Crystal record: FrNaH2 (P4/nmm)

The starting structure is a guess, made by putting other elements into another crystal's structure, with its cell estimated from like compounds, by learned potentials and a fit to DFT's volumes.

The geometry is from HSE06 (our DFT code, 480 eV cutoff) under symmetry constraints. Values from r2SCAN (our DFT code), r2SCAN+SOC (our DFT code) and the machine-learned potential PET-MAD-S 1.6 follow a separate relaxation.

Computing times, on virtual CPUs of a shared AMD EPYC server
Method | k-points | One run
HSE06 (our DFT code) | 6×6×3 | 52 s on 2 CPUs
HSE06 (VASP) | 4×4×2 | not given
r2SCAN (our DFT code) | 6×6×3 | 25 s on 1 CPU
MS-PBEl (VASP) | 6×6×3 | not given
r2SCAN+SOC (our DFT code) | 6×6×3 | 40 s on 1 CPU
HISS (our DFT code) | 4×4×2 | 52 s on 1 CPU
PET-MAD-S 1.6 | n/a | under 1 s on 1 CPU
One run is the wall time to compute the 8-atom cell from scratch, at fixed geometry with those k-points, plus any analysis of its bands, orbitals and charges, which differs between methods. Semilocal runs correct the energies, forces and stresses of HSE06 (VASP) for a coarse k-mesh, and a single run's time leaves them out.

Tetragonal, P4/nmm (No. 129, origin choice 1), with a = 4.560 Å, c = 9.091 Å
H 2a (0, 0, 0), 2c (0, 1/2, 0.329)
Na 2c (0, 1/2, 0.079)
Fr 2c (1/2, 0, 0.319)

Band gap (eV): HSE06 gives 3.45, r2SCAN gives 3.02, r2SCAN+SOC gives 3.03
Formation energy (eV/atom): HSE06 gives −0.161, r2SCAN gives −0.238, r2SCAN+SOC gives −0.239, PET-MAD-S 1.6 gives −0.156
Volume per atom (Å³): HSE06 gives 23.63, r2SCAN gives 23.43, r2SCAN+SOC gives 23.36, PET-MAD-S 1.6 gives 24.02
Harmonic-mean electron mass (m_e): r2SCAN gives 0.433, r2SCAN+SOC gives 0.436
Harmonic-mean hole mass (m_e): r2SCAN gives 1.50, r2SCAN+SOC gives 1.51
Highest TO phonon at Γ (cm⁻¹): PET-MAD-S 1.6 gives 730

In HSE06 the gap is indirect; the valence edge is mainly H s; the conduction edge is mainly Fr d and Fr s.

At 0 K, PBEsol in our DFT code finds no imaginary vibration at the zone centre, though PET-MAD-S 1.6 finds it unstable, with imaginary vibration at the zone centre (down to 86i cm⁻¹).